Relaxed structures from a DFT study of the aqueous cleavage of the Ge-Sn bond of GeH2(OH)-SnH3 (a cluster model of GeSn) by F⁻; 3 further explicit waters

They can include metastable forms and fragments. Learned potentials proposed many of the starting structures.

The reactants' complex (1 F, 1 Ge, 12 H, 4 O and 1 Sn atoms, charge -1, singlet), relaxed in B3LYP-D4 in a continuum of water:
19
pbc="F F F"
O 0.539 0.604 -1.747
Ge -0.305 1.851 -0.714
Sn -1.762 0.695 1.132
F 2.044 -0.888 -0.259
O 0.204 -2.645 0.193
O 2.399 0.724 1.752
O -1.122 -1.622 -2.091
H 1.155 0.045 -1.189
H -1.14 2.645 -1.739
H 0.79 2.765 -0.113
H -0.848 -0.433 2.046
H -3.099 -0.13 0.441
H -2.376 1.878 2.219
H 0.939 -1.979 0.054
H -0.293 -2.3 0.95
H 1.983 1.555 1.48
H 2.258 0.11 0.978
H -0.604 -0.785 -2.089
H -0.763 -2.089 -1.305

The products' complex (1 F, 1 Ge, 12 H, 4 O and 1 Sn atoms, charge -1, singlet), relaxed in B3LYP-D4 in a continuum of water:
19
pbc="F F F"
O -1.168 0.501 -0.4
Ge 0.24 1.586 -0.88
Sn -0.482 -0.02 3.161
F -1.146 2.914 -1.38
O 1.54 -1.992 -1.957
O -1.242 -2.033 -1.501
O 1.498 0.187 -0.443
H -1.987 1.005 -0.529
H 0.731 2.567 0.197
H 0.699 1.575 -2.346
H -0.301 -0.197 4.858
H -0.745 1.628 2.788
H 0.954 -0.561 2.398
H 1.558 -1.157 -1.4
H 1.786 -1.705 -2.849
H -0.296 -2.136 -1.741
H -1.27 -1.131 -1.102
H -1.807 -0.964 2.633
H 1.435 -0.066 0.493

An intermediate (1 F, 1 Ge, 12 H, 4 O and 1 Sn atoms, charge -1, singlet), relaxed in B3LYP-D4 in a continuum of water:
19
pbc="F F F"
O -0.791 -0.832 1.094
Ge -2.197 -1.187 0.015
Sn -0.652 1.013 -2.691
F -2.941 -2.409 1.209
O 2.713 0.806 1.203
O 1.611 -1.29 -0.206
O 0.096 1.765 1.129
H -0.557 0.133 1.114
H -3.357 -0.191 0.034
H -1.919 -2.206 -1.09
H 0.883 0.087 -2.426
H -1.413 0.111 -1.277
H -0.097 2.287 -1.526
H 2.992 0.486 2.074
H 2.42 -0.004 0.714
H 0.751 -1.254 0.278
H 1.406 -0.833 -1.049
H 1.049 1.526 1.22
H 0 1.992 0.18

A reactant or product on its own (1 Ge, 6 H, 1 O and 1 Sn atoms, singlet), relaxed in B3LYP-D4 in a continuum of water:
9
pbc="F F F"
O -2.188 -0.369 0.43
Ge -0.466 -1.012 0.365
Sn 1.177 0.925 -0.275
H -2.415 0.097 -0.39
H -0.464 -2.18 -0.65
H -0.284 -1.564 1.792
H 0.65 1.684 -1.721
H 2.761 0.315 -0.523
H 1.23 2.103 0.971
